Relaxed structures from a DFT study of an interstitial O2 molecule in amorphous In-Ga-Zn oxide (In:Ga:Zn = 2:3:1)

They can include metastable forms and reference structures, such as a clean host or a free molecule. Learned potentials proposed many of the starting structures, and made any amorphous part.

A periodic cell (Ga36In24O104Zn12, net moment 2 μB), relaxed in r2SCAN:
176
Lattice="13.1329 0 0 0 13.1329 0 0 0 13.1329" pbc="T T T"
O 3.895 1.98 0.316
O 9.613 3.735 0.296
Ga 5.045 9.307 0.353
Ga 9.995 1.883 0.456
O 12.518 9.063 0.468
Ga 3.975 12.312 0.542
O 0.487 0.028 0.644
In 7.471 3.682 0.572
In 7.555 7.163 0.559
O 10.303 11.535 0.643
Ga 7.116 0.016 0.864
Ga 12.841 1.636 0.866
O 11.836 5.307 0.883
O 3.659 5.144 0.999
In 8.3 10.309 1.013
O 8.251 1.494 1.192
Zn 2.739 6.822 1.188
In 12.613 7.233 1.215
O 6.58 8.878 1.35
O 4.875 10.942 1.324
O 0.807 2.998 1.428
O 2.029 10.639 1.406
O 9.331 6.687 1.598
O 11.196 1.001 1.661
Ga 10.06 4.952 1.74
O 3.839 8.397 1.675
O 5.855 3.205 1.897
Ga 4.422 1.637 2.048
O 3.352 0.029 2.055
O 7.513 11.839 2.123
O 1.037 6.242 2.236
O 6.193 6.331 2.157
Ga 11.082 12.253 2.151
In 1.339 12.386 2.446
O 5.964 0.655 2.454
O 8.369 4.243 2.545
Zn 13.067 4.464 2.485
Ga 2.919 9.693 2.689
O 9.363 9.807 2.74
In 4.613 4.704 2.818
O 12.551 11.284 2.766
Zn 5.432 7.993 2.9
Zn 9.878 8.014 3.024
In 7.283 2.239 3.205
O 3.547 2.774 3.225
O 11.889 8.026 3.224
In 5.644 11.711 3.199
O 11.156 4.826 3.296
O 1.458 8.816 3.518
O 9.916 12.418 3.597
O 0.88 0.861 3.731
In 7.586 5.862 3.695
Ga 1.853 2.382 3.849
Ga 1.7 6.977 3.824
Ga 12.848 9.677 3.776
O 3.413 6.295 3.859
O 4.178 10.226 3.883
O 0.971 3.931 4.07
Ga 8.828 10.892 4.117
O 8.925 2.103 4.363
O 5.84 4.923 4.467
Zn 11.872 6.514 4.491
O 8.848 7.296 4.473
O 7 10.653 4.529
O 1.883 11.675 4.469
Ga 10.14 0.8 4.611
O 5.751 7.87 4.804
O 11.495 2.108 4.885
In 10.212 3.796 4.946
O 4.738 12.607 4.913
O 6.153 2.381 5.026
O 0.596 6.441 5.159
Ga 3.478 11.318 5.389
Ga 1.4 0.054 5.496
O 8.336 4.722 5.502
O 12.633 10.06 5.514
In 4.611 6.221 5.629
Ga 6.011 9.503 5.608
In 4.552 1.336 5.659
O 2.465 1.708 5.652
Ga 1.035 4.74 5.708
O 9.69 10.541 5.716
Ga 6.747 3.839 6.027
O 11.096 5.582 5.952
Zn 9.298 6.381 6.132
O 10.427 0.149 6.311
In 11.536 11.529 6.335
O 2.679 4.508 6.543
O 4.408 10.07 6.458
O 13.081 0.272 6.598
Ga 11.62 1.702 6.7
Zn 8.885 9.204 6.676
O 0.111 3.569 6.88
O 2.581 12.271 6.922
O 5.687 5.029 6.997
O 7.402 12.666 6.966
O 3.498 7.172 7.087
O 10.433 3.326 7.182
O 7.011 9.296 7.158
Zn 1.903 2.728 7.313
O 7.45 2.638 7.459
O 9.463 7.662 7.506
Ga 3.648 8.898 7.611
O 4.741 1.319 7.733
In 11.935 4.897 7.835
O 8.1 12.117 7.78
O 0.527 6.266 8.022
O 1.89 9.255 8.037
Zn 1.442 11.116 8.055
Ga 8.946 3.401 8.245
In 2.62 5.67 8.321
O 12.597 11.472 8.336
O 11.638 1.373 8.484
O 8.319 5.1 8.571
Ga 13.037 0.199 8.657
Ga 6.227 1.884 8.669
Ga 0.798 7.953 8.714
O 1.445 1.407 8.775
In 6.269 5.498 8.903
Ga 6.618 8.984 8.919
In 3.418 0.232 8.951
Ga 9.035 6.748 9.031
O 4.764 8.909 9.1
O 10.83 5.896 9.234
O 2.461 3.775 9.321
O 7.197 7.311 9.438
O 5.87 3.515 9.506
O 12.506 8.681 9.588
O 4.336 5.833 9.685
O 4.722 11.884 9.794
O 2.033 11.988 9.782
O 7.012 0.68 9.907
O 9.29 2.702 9.928
O 1.964 7.057 10.027
Ga 4.149 3.652 10.129
O 7.555 10.136 10.052
Zn 12.206 10.644 10.07
Ga 1.123 2.741 10.151
O 12.547 3.538 10.162
Ga 11.466 7.306 10.217
O 4.169 1.714 10.449
O 9.73 7.862 10.409
O 12.538 0.205 10.525
In 11.204 1.847 10.471
In 3.925 7.821 10.668
Ga 3.475 10.98 10.839
Ga 8.078 1.754 10.945
Ga 8.97 9.404 11.017
In 6.384 11.737 11.014
O 10.38 10.653 11.077
O 2.597 9.409 11.17
Ga 1.125 6.49 11.558
O 12.392 6.504 11.569
In 1.048 12.923 11.729
O 1.48 1.955 11.751
O 5.094 10.137 11.832
O 0.029 10.963 11.762
O 9.597 1.016 11.865
O 4.187 4.102 11.889
Ga 5.071 1.707 12.048
Zn 9.682 12.235 11.998
O 6.815 2.438 12.103
O 1.222 4.745 12.071
In 12.251 4.404 12.154
O 2.898 12.075 12.257
O 4.775 7.353 12.477
O 7.826 11.926 12.539
O 11.747 2.393 12.636
O 6.819 5.435 12.728
O 8.567 8.837 12.712
O 5.547 0.013 12.803
Ga 4.96 5.524 12.763
In 1.302 9.664 12.815
Zn 11.556 10.442 12.818
O 1.53 7.53 12.998
In 2.425 3.4 13.119

A periodic cell (Ga36In24O104Zn12, net moment 2 μB), relaxed in HSE06:
176
Lattice="13.1329 0 0 0 13.1329 0 0 0 13.1329" pbc="T T T"
O 3.932 2.025 0.314
O 9.606 3.725 0.307
O 12.511 9.028 0.425
Ga 5.035 9.307 0.357
Ga 9.986 1.877 0.454
Ga 3.978 12.312 0.535
O 0.484 0.032 0.642
In 7.475 3.687 0.583
In 7.567 7.165 0.572
O 10.301 11.519 0.647
Ga 7.111 0.018 0.867
Ga 12.83 1.634 0.855
O 11.841 5.321 0.874
O 3.68 5.156 1.014
In 8.294 10.309 1.018
O 8.243 1.488 1.19
Zn 2.735 6.822 1.179
In 12.617 7.232 1.228
O 6.578 8.879 1.33
O 4.851 10.941 1.336
O 0.789 3.009 1.383
O 2.006 10.628 1.401
O 11.189 0.988 1.648
O 9.348 6.687 1.569
Ga 10.069 4.954 1.73
O 3.839 8.399 1.678
O 5.879 3.215 1.918
O 3.335 0.048 2.021
Ga 4.421 1.638 2.043
O 7.488 11.832 2.108
O 1.039 6.255 2.245
O 6.213 6.346 2.168
Ga 11.073 12.249 2.15
In 1.337 12.39 2.434
O 5.955 0.656 2.463
O 8.386 4.243 2.543
Zn 13.086 4.453 2.481
Ga 2.918 9.7 2.681
O 9.334 9.806 2.748
In 4.613 4.702 2.825
O 12.546 11.282 2.754
Zn 5.446 8 2.898
Zn 9.874 8.014 3.002
In 7.266 2.231 3.216
O 3.546 2.786 3.195
O 11.89 8.034 3.215
In 5.645 11.708 3.199
O 11.161 4.81 3.285
O 1.465 8.818 3.524
O 9.912 12.414 3.6
O 0.907 0.86 3.73
In 7.589 5.831 3.683
Ga 1.71 6.982 3.832
Ga 12.857 9.684 3.772
Ga 1.887 2.372 3.874
O 3.416 6.292 3.879
O 4.177 10.232 3.873
O 0.987 3.91 4.067
Ga 8.836 10.886 4.136
O 8.906 2.09 4.357
O 8.845 7.263 4.431
O 1.885 11.675 4.441
O 5.838 4.935 4.462
Zn 11.883 6.495 4.463
O 7.004 10.673 4.541
Ga 10.125 0.797 4.617
O 5.755 7.902 4.811
O 11.466 2.11 4.886
In 10.198 3.792 4.934
O 4.739 12.595 4.91
O 6.127 2.39 5.036
O 0.597 6.42 5.145
Ga 3.469 11.31 5.375
Ga 1.407 0.043 5.49
O 8.334 4.708 5.498
O 12.626 10.083 5.5
In 4.644 6.258 5.619
Ga 6.008 9.529 5.62
In 4.576 1.297 5.7
O 2.497 1.692 5.651
Ga 1.04 4.726 5.698
O 9.697 10.543 5.734
O 11.08 5.582 5.924
Ga 6.744 3.841 6.031
Zn 9.293 6.394 6.1
O 10.445 0.143 6.304
In 11.543 11.533 6.343
O 4.386 10.054 6.448
O 13.092 0.288 6.594
O 2.654 4.48 6.567
Ga 11.621 1.71 6.697
Zn 8.87 9.238 6.724
O 0.09 3.573 6.866
O 2.571 12.256 6.889
O 5.707 5.061 6.98
O 7.51 12.645 7.05
O 3.499 7.16 7.077
O 10.425 3.334 7.177
O 6.994 9.344 7.18
Zn 1.882 2.716 7.306
O 7.44 2.65 7.473
O 9.42 7.656 7.492
Ga 3.638 8.883 7.606
O 4.754 1.284 7.758
In 11.923 4.924 7.782
O 8.216 12.15 7.868
O 0.529 6.268 8.012
O 1.886 9.244 8.039
Zn 1.458 11.116 8.052
Ga 8.947 3.404 8.25
In 2.609 5.664 8.311
O 12.606 11.485 8.334
O 11.643 1.379 8.48
Ga 13.042 0.21 8.65
O 8.306 5.087 8.612
Ga 6.225 1.896 8.688
Ga 0.791 7.947 8.712
O 1.459 1.408 8.777
In 6.256 5.498 8.893
Ga 6.599 8.981 8.93
In 3.433 0.247 9.004
Ga 9.021 6.741 9.02
O 4.746 8.901 9.103
O 10.83 5.907 9.183
O 2.45 3.788 9.344
O 7.181 7.306 9.415
O 5.839 3.531 9.492
O 12.494 8.665 9.58
O 4.323 5.843 9.66
O 4.73 11.892 9.825
O 2.055 11.989 9.774
O 7.007 0.704 9.924
O 9.302 2.685 9.922
O 1.95 7.055 10.028
Ga 4.135 3.674 10.141
O 7.543 10.115 10.073
Zn 12.203 10.632 10.062
Ga 1.127 2.732 10.159
O 12.557 3.515 10.2
Ga 11.457 7.286 10.205
O 9.721 7.846 10.402
O 12.56 0.225 10.518
O 4.176 1.732 10.465
In 11.213 1.85 10.467
In 3.9 7.808 10.659
Ga 3.476 10.98 10.853
Ga 8.09 1.759 10.952
Ga 8.969 9.386 11.024
In 6.382 11.715 11.032
O 10.373 10.642 11.074
O 2.605 9.409 11.187
O 12.389 6.466 11.534
Ga 1.113 6.483 11.555
In 1.042 12.919 11.736
O 1.498 1.945 11.751
O 0.03 10.961 11.758
O 9.601 1.01 11.864
O 4.171 4.144 11.888
O 5.086 10.16 11.854
Ga 5.094 1.712 12.05
Zn 9.672 12.225 12.006
O 6.828 2.457 12.104
O 1.23 4.749 12.093
In 12.278 4.387 12.174
O 2.895 12.088 12.255
O 4.758 7.359 12.458
O 7.817 11.925 12.539
O 11.734 2.393 12.638
O 8.571 8.842 12.723
O 5.548 0.023 12.816
O 6.818 5.445 12.76
Ga 4.962 5.54 12.775
In 1.29 9.654 12.81
Zn 11.551 10.428 12.812
O 1.524 7.525 12.989
In 2.43 3.393 13.109

A periodic cell (Ga36In24O104Zn12, charge -1, net moment 1 μB), relaxed in r2SCAN:
176
Lattice="13.1329 0 0 0 13.1329 0 0 0 13.1329" pbc="T T T"
O 3.875 1.994 0.311
O 9.607 3.753 0.266
Ga 9.992 1.901 0.449
Ga 5.014 9.329 0.356
In 7.464 3.701 0.549
In 7.548 7.2 0.492
O 12.513 9.109 0.487
Ga 3.954 12.336 0.54
O 0.476 0.044 0.633
O 10.29 11.568 0.655
Ga 7.104 0.038 0.864
Ga 12.833 1.652 0.864
O 11.837 5.331 0.867
O 3.63 5.167 0.977
In 8.285 10.332 0.959
O 8.243 1.515 1.185
Zn 2.716 6.849 1.162
In 12.604 7.264 1.194
O 6.556 8.888 1.333
O 4.856 10.966 1.32
O 0.8 3.015 1.43
O 2.004 10.656 1.397
O 9.326 6.695 1.513
O 11.187 1.027 1.663
Ga 10.053 4.971 1.705
O 3.816 8.414 1.673
O 5.847 3.224 1.878
Ga 4.413 1.656 2.038
O 3.338 0.05 2.059
O 6.159 6.333 2.107
O 7.491 11.841 2.108
O 1.024 6.269 2.218
Ga 11.06 12.275 2.159
O 5.953 0.673 2.443
In 1.316 12.401 2.438
O 8.366 4.237 2.514
Zn 13.047 4.487 2.471
Ga 2.886 9.707 2.682
O 9.327 9.804 2.681
In 4.584 4.723 2.792
O 12.532 11.308 2.772
Zn 5.436 8.004 2.875
Zn 9.859 8.02 2.953
In 7.277 2.25 3.191
O 3.523 2.814 3.175
O 11.867 8.047 3.202
In 5.625 11.721 3.184
O 11.136 4.829 3.264
O 1.428 8.842 3.52
In 7.549 5.842 3.639
O 9.866 12.428 3.576
O 0.867 0.892 3.702
Ga 1.84 2.413 3.812
Ga 1.679 7.004 3.809
Ga 12.809 9.706 3.792
O 3.385 6.306 3.851
O 4.14 10.253 3.867
O 0.96 3.961 4.051
Ga 8.787 10.873 4.069
O 8.898 2.088 4.372
O 5.811 4.932 4.439
O 8.837 7.247 4.361
Zn 11.844 6.54 4.46
O 6.958 10.652 4.504
O 1.858 11.71 4.47
Ga 10.125 0.785 4.619
O 5.727 7.882 4.782
O 11.463 2.121 4.857
In 10.187 3.8 4.921
O 4.743 12.619 4.9
O 6.13 2.397 5.007
O 0.572 6.465 5.138
Ga 3.462 11.348 5.374
Ga 1.387 0.099 5.477
O 8.309 4.72 5.465
O 12.592 10.067 5.528
O 2.479 1.75 5.605
In 4.599 6.23 5.609
Ga 5.982 9.512 5.597
O 9.635 10.477 5.631
In 4.545 1.339 5.662
Ga 1.029 4.771 5.688
O 11.063 5.604 5.904
Ga 6.737 3.842 6.015
Zn 9.25 6.41 6.049
O 10.47 0.135 6.299
O 4.362 10.072 6.431
O 2.66 4.517 6.54
In 11.394 11.409 6.459
O 0.027 0.488 6.612
Ga 11.635 1.716 6.672
Zn 8.827 9.315 6.826
O 0.092 3.617 6.855
O 2.623 12.338 6.896
O 5.684 5.042 6.975
O 3.495 7.17 7.075
O 10.42 3.356 7.157
O 6.919 9.329 7.176
Zn 1.851 2.723 7.269
O 7.452 2.648 7.442
O 9.362 7.62 7.444
Ga 3.624 8.897 7.59
O 4.765 1.329 7.726
In 11.906 4.948 7.778
O 0.509 6.308 7.994
O 1.878 9.267 8.018
Zn 1.546 11.155 8.044
Ga 8.945 3.418 8.235
In 2.587 5.689 8.311
O 12.813 11.577 8.288
O 11.63 1.415 8.469
O 10.535 10.837 8.481
Ga 13.074 0.276 8.614
O 8.296 5.095 8.612
O 9.468 10.091 8.646
Ga 6.238 1.909 8.664
Ga 0.766 7.991 8.705
O 1.481 1.466 8.787
In 6.25 5.524 8.885
Ga 6.547 9.008 8.936
In 3.442 0.277 8.966
Ga 9.012 6.758 9.005
O 4.698 8.928 9.104
O 10.825 5.925 9.198
O 2.447 3.833 9.352
O 7.162 7.335 9.417
O 5.859 3.54 9.488
O 12.479 8.711 9.585
O 4.317 5.847 9.682
O 4.724 11.91 9.801
O 2.078 12.031 9.794
O 7.023 0.695 9.882
O 9.289 2.714 9.917
O 1.935 7.075 10.015
Zn 12.132 10.73 9.977
Ga 4.144 3.698 10.121
O 7.405 10.128 10.14
Ga 1.125 2.779 10.163
O 12.544 3.56 10.172
Ga 11.436 7.333 10.203
O 4.167 1.751 10.444
O 9.685 7.821 10.436
O 12.547 0.25 10.496
In 11.203 1.866 10.454
In 3.88 7.839 10.671
Ga 3.457 11.007 10.835
Ga 8.079 1.764 10.932
Ga 8.957 9.437 10.92
In 6.349 11.765 11.045
O 2.561 9.436 11.147
O 10.349 10.657 11.186
Ga 1.095 6.516 11.546
O 12.366 6.525 11.555
O 13.123 10.989 11.712
In 1.028 12.936 11.71
O 1.475 1.979 11.757
O 5.035 10.166 11.849
O 9.595 1.039 11.86
O 4.207 4.1 11.895
Ga 5.058 1.748 12.047
Zn 9.671 12.265 12.017
O 6.813 2.45 12.088
In 12.237 4.422 12.143
O 1.211 4.777 12.078
O 2.867 12.084 12.27
O 4.746 7.365 12.469
O 7.806 11.982 12.545
O 11.743 2.411 12.637
O 8.508 8.872 12.645
O 6.811 5.451 12.698
O 5.522 0.044 12.802
Ga 4.953 5.542 12.759
In 1.269 9.711 12.785
Zn 11.528 10.449 12.801
O 1.504 7.566 12.979
In 2.411 3.422 13.119

A periodic cell (Ga36In24O104Zn12, charge -1, net moment 1 μB), relaxed in HSE06:
176
Lattice="13.1329 0 0 0 13.1329 0 0 0 13.1329" pbc="T T T"
O 3.914 2.031 0.312
O 9.603 3.744 0.284
Ga 9.989 1.897 0.45
O 12.502 9.07 0.432
Ga 5.006 9.325 0.355
In 7.563 7.202 0.507
Ga 3.963 12.338 0.529
O 0.473 0.045 0.63
In 7.472 3.704 0.566
O 10.29 11.554 0.662
Ga 7.104 0.038 0.871
Ga 12.828 1.648 0.858
O 11.839 5.347 0.865
O 3.654 5.18 0.996
In 8.281 10.332 0.964
O 8.242 1.507 1.188
Zn 2.71 6.846 1.154
In 12.613 7.263 1.208
O 6.554 8.888 1.312
O 4.834 10.962 1.327
O 0.788 3.02 1.4
O 1.979 10.639 1.388
O 9.333 6.69 1.506
O 11.185 1.013 1.652
Ga 10.063 4.971 1.704
O 3.816 8.412 1.672
O 5.877 3.231 1.904
O 3.331 0.061 2.028
Ga 4.419 1.653 2.034
O 6.179 6.345 2.119
O 7.471 11.832 2.1
O 1.026 6.279 2.23
Ga 11.052 12.273 2.163
In 1.316 12.399 2.422
O 5.95 0.673 2.456
O 8.387 4.228 2.524
Zn 13.065 4.475 2.472
Ga 2.881 9.706 2.669
O 9.297 9.805 2.689
In 4.589 4.72 2.802
O 12.527 11.302 2.761
Zn 5.45 8.013 2.869
Zn 9.853 8.024 2.945
O 3.518 2.832 3.127
In 7.27 2.237 3.206
O 11.866 8.051 3.187
In 5.615 11.717 3.179
O 11.142 4.816 3.26
O 1.433 8.835 3.524
In 7.557 5.815 3.624
O 9.864 12.432 3.583
O 0.892 0.889 3.691
Ga 1.875 2.4 3.818
Ga 1.689 7 3.822
Ga 12.817 9.707 3.781
O 3.388 6.297 3.88
O 4.131 10.256 3.853
O 0.975 3.934 4.052
Ga 8.775 10.883 4.071
O 8.823 7.23 4.331
O 8.877 2.064 4.391
O 5.813 4.949 4.435
Zn 11.855 6.52 4.431
O 1.846 11.701 4.438
O 6.947 10.675 4.511
Ga 10.126 0.782 4.641
O 5.73 7.919 4.783
O 11.436 2.136 4.854
In 10.167 3.799 4.914
O 4.738 12.6 4.895
O 6.103 2.408 5.016
O 0.57 6.434 5.129
Ga 3.445 11.334 5.356
Ga 1.408 0.092 5.46
O 8.303 4.71 5.459
O 12.572 10.06 5.511
O 2.532 1.728 5.575
In 4.643 6.278 5.599
Ga 5.965 9.544 5.605
O 9.608 10.487 5.638
In 4.58 1.29 5.706
Ga 1.023 4.744 5.684
O 11.039 5.615 5.877
Ga 6.732 3.846 6.017
Zn 9.238 6.424 6.025
O 10.559 0.123 6.29
O 4.325 10.044 6.415
In 11.377 11.373 6.452
O 0.122 0.62 6.63
O 2.6 4.447 6.592
Ga 11.685 1.768 6.666
O 0.029 3.609 6.83
Zn 8.785 9.335 6.837
O 2.608 12.319 6.853
O 5.699 5.074 6.959
O 3.484 7.144 7.066
Zn 1.774 2.649 7.224
O 10.408 3.379 7.153
O 6.885 9.377 7.193
O 9.301 7.625 7.428
O 7.444 2.663 7.452
Ga 3.607 8.871 7.586
In 11.884 4.989 7.728
O 4.785 1.28 7.755
O 0.507 6.303 7.988
O 1.87 9.256 8.02
Zn 1.555 11.158 8.037
Ga 8.945 3.427 8.241
In 2.574 5.663 8.307
O 12.819 11.613 8.263
O 11.641 1.437 8.463
O 10.565 10.77 8.461
Ga 13.085 0.303 8.606
O 8.286 5.091 8.649
O 9.463 10.129 8.643
Ga 6.242 1.916 8.679
Ga 0.764 7.978 8.706
O 1.509 1.477 8.813
In 6.242 5.524 8.875
Ga 6.528 9.008 8.946
In 3.46 0.298 9.032
Ga 8.995 6.764 8.993
O 10.82 5.953 9.15
O 4.679 8.916 9.103
O 2.437 3.87 9.429
O 7.143 7.333 9.398
O 5.832 3.552 9.47
O 12.482 8.695 9.59
O 4.313 5.857 9.66
O 4.736 11.92 9.833
O 2.102 12.028 9.783
O 7.032 0.716 9.894
O 9.303 2.706 9.912
O 1.924 7.066 10.017
Zn 12.153 10.728 9.965
Ga 4.14 3.724 10.144
Ga 1.136 2.779 10.187
O 12.557 3.542 10.22
Ga 11.428 7.322 10.198
O 7.399 10.107 10.158
In 11.215 1.873 10.447
O 9.68 7.825 10.42
O 12.572 0.272 10.488
O 4.183 1.771 10.467
In 3.861 7.82 10.659
Ga 3.462 11.005 10.848
Ga 8.096 1.772 10.938
Ga 8.955 9.429 10.938
In 6.355 11.743 11.059
O 2.576 9.432 11.167
O 10.342 10.658 11.179
Ga 1.084 6.503 11.545
O 12.363 6.485 11.521
O 13.131 10.991 11.707
In 1.026 12.936 11.717
O 1.492 1.972 11.774
O 9.603 1.038 11.86
O 4.212 4.136 11.907
O 5.034 10.19 11.868
Zn 9.663 12.26 12.028
Ga 5.088 1.756 12.054
O 6.834 2.468 12.092
O 1.218 4.783 12.122
In 12.264 4.406 12.171
O 2.869 12.1 12.264
O 4.735 7.373 12.451
O 7.799 11.976 12.55
O 11.734 2.411 12.646
O 6.818 5.461 12.734
O 8.522 8.87 12.664
O 5.532 0.054 12.816
Ga 4.964 5.562 12.779
In 1.256 9.696 12.774
Zn 11.525 10.444 12.791
O 1.496 7.558 12.972
In 2.425 3.417 13.121

A periodic cell (Ga36In24O104Zn12, charge -2), relaxed in r2SCAN:
176
Lattice="13.1329 0 0 0 13.1329 0 0 0 13.1329" pbc="T T T"
In 2.403 3.433 0.054
O 12.592 8.751 0.167
O 9.499 3.708 0.274
Ga 5.033 9.288 0.326
Zn 11.931 10.518 0.319
O 3.906 2.062 0.367
Ga 3.935 12.238 0.43
Ga 9.904 1.88 0.48
O 0.398 0.087 0.647
In 7.402 3.682 0.615
In 7.524 7.184 0.584
O 11.555 5.473 0.719
O 10.331 11.511 0.701
Ga 12.747 1.7 0.865
Ga 7.084 13.107 0.872
O 3.669 5.148 1.01
In 8.303 10.282 0.987
O 2.104 10.656 1.099
O 8.186 1.456 1.213
Zn 2.713 6.81 1.172
O 6.553 8.88 1.338
O 4.851 10.936 1.277
O 0.727 3.041 1.416
In 12.438 7.214 1.444
O 11.115 1.04 1.639
O 3.799 8.407 1.604
Ga 9.982 4.9 1.717
O 9.154 6.638 1.844
O 5.864 3.145 1.944
O 3.322 13.13 1.922
Ga 4.411 1.586 2.073
O 0.976 6.08 2.094
O 7.415 11.76 2.086
O 6.139 6.329 2.169
O 12.492 10.966 2.312
Ga 11.012 12.276 2.293
In 1.323 12.369 2.287
O 5.942 0.619 2.509
O 8.306 4.206 2.584
Zn 13.029 4.359 2.625
Ga 2.807 9.742 2.575
In 4.663 4.682 2.813
O 9.21 9.731 2.764
Zn 5.279 7.96 2.903
O 11.147 4.472 3.099
O 1.372 8.604 3.122
Zn 9.853 8.012 3.213
In 5.549 11.695 3.159
In 7.338 2.177 3.252
O 3.613 2.765 3.258
O 11.8 8.013 3.262
O 9.605 12.421 3.544
In 7.585 5.909 3.683
O 3.443 6.287 3.734
Ga 1.698 6.856 3.652
Ga 13.103 9.832 3.728
O 1.332 0.751 3.801
O 4.181 10.106 3.799
O 1.735 10.978 3.85
O 12.018 13.106 3.788
Ga 2.034 2.407 4.096
Ga 8.656 10.909 4.066
O 1.041 3.908 4.154
O 9.062 2.048 4.311
O 5.878 4.898 4.482
Ga 10.309 0.726 4.576
O 6.853 10.72 4.563
O 8.679 7.431 4.665
O 12.584 12.127 4.73
O 5.644 7.852 4.797
O 4.4 12.611 4.753
In 10.28 3.811 4.882
O 11.527 2.192 5.115
O 6.196 2.301 5.097
O 0.734 6.554 5.136
Ga 3.222 11.201 5.13
Zn 12.114 7.454 5.21
O 12.428 9.489 5.435
Ga 0.935 0.043 5.455
O 8.412 4.7 5.464
Ga 5.804 9.525 5.541
In 4.533 6.163 5.643
O 9.534 10.4 5.641
In 4.552 1.262 5.723
Ga 1.177 4.867 5.718
O 2.557 1.867 5.839
O 11.214 5.799 5.864
Ga 6.785 3.838 6.008
Zn 9.34 6.294 6.171
O 10.457 0.029 6.303
Zn 8.587 8.89 6.277
In 11.329 11.209 6.308
O 2.896 4.834 6.368
O 4.238 10.169 6.391
O 2.04 12.011 6.366
O 0.073 0.854 6.87
Ga 11.366 1.65 6.865
O 0.303 3.875 7.003
O 5.789 5.065 6.975
O 6.852 9.268 7.072
O 3.663 7.248 7.203
Zn 1.439 2.382 7.322
O 10.481 3.436 7.279
O 9.473 7.7 7.449
O 7.522 2.668 7.486
Ga 3.647 8.987 7.636
O 4.793 1.202 7.797
In 11.943 5.071 7.768
O 0.51 6.446 7.941
O 1.865 9.306 7.962
Zn 1.351 11.14 7.973
O 12.52 11.513 8.24
Ga 8.974 3.473 8.332
In 2.609 5.709 8.261
O 11.362 1.22 8.628
O 8.349 5.172 8.591
Ga 12.93 0.221 8.739
Ga 6.269 1.913 8.664
Ga 0.822 8.052 8.758
In 6.295 5.552 8.879
Ga 6.599 9.04 8.87
O 1.389 1.436 9.041
Ga 9.057 6.845 9.004
O 4.748 9.041 9.142
In 3.43 0.427 9.224
O 10.852 6.009 9.207
O 2.456 3.882 9.375
O 7.206 7.38 9.392
O 5.864 3.55 9.468
O 12.541 8.8 9.64
O 2.078 11.996 9.582
O 4.377 5.854 9.698
O 4.766 11.981 9.782
O 7.038 0.711 9.906
O 2.001 7.048 9.941
O 9.272 2.794 10.027
O 7.519 10.169 10.03
Ga 4.167 3.808 10.139
O 12.5 3.531 10.195
Ga 11.493 7.407 10.224
Zn 12.117 10.753 10.198
Ga 1.137 2.904 10.295
O 9.746 7.93 10.396
O 4.157 1.859 10.541
O 12.475 0.112 10.59
In 11.174 1.857 10.572
In 3.916 7.84 10.669
Ga 3.501 11.001 10.718
O 2.559 9.466 10.932
O 10.29 10.763 10.929
Ga 8.074 1.771 10.979
Ga 8.972 9.472 10.994
In 6.402 11.762 11.016
O 12.485 6.481 11.428
Ga 1.183 6.405 11.471
O 1.447 1.966 11.838
O 5.023 10.203 11.83
In 1.017 12.945 11.77
O 9.567 0.996 11.901
O 4.182 4.178 11.914
O 0.032 10.986 11.889
O 1.194 4.655 11.989
O 2.962 12.258 12.042
Ga 5.07 1.763 12.115
O 6.799 2.475 12.108
In 12.172 4.476 12.142
Zn 9.755 12.196 12.062
O 4.927 7.417 12.418
O 7.837 11.922 12.544
O 11.684 2.457 12.64
In 1.341 9.504 12.632
O 1.963 7.472 12.695
O 8.551 8.824 12.674
O 5.541 0.042 12.803
O 6.821 5.445 12.759
Ga 4.964 5.587 12.782
